Relaxed crystal structures

V7Mn (Im-3m), relaxed in PBEsol:
{"group": "Im-3m", "cell": {"a": 5.849}, "sites": [["Mn", "2a", 0, 0, 0], ["V", "6b", 0, 0.5, 0.5], ["V", "8c", 0.25, 0.25, 0.25]]}
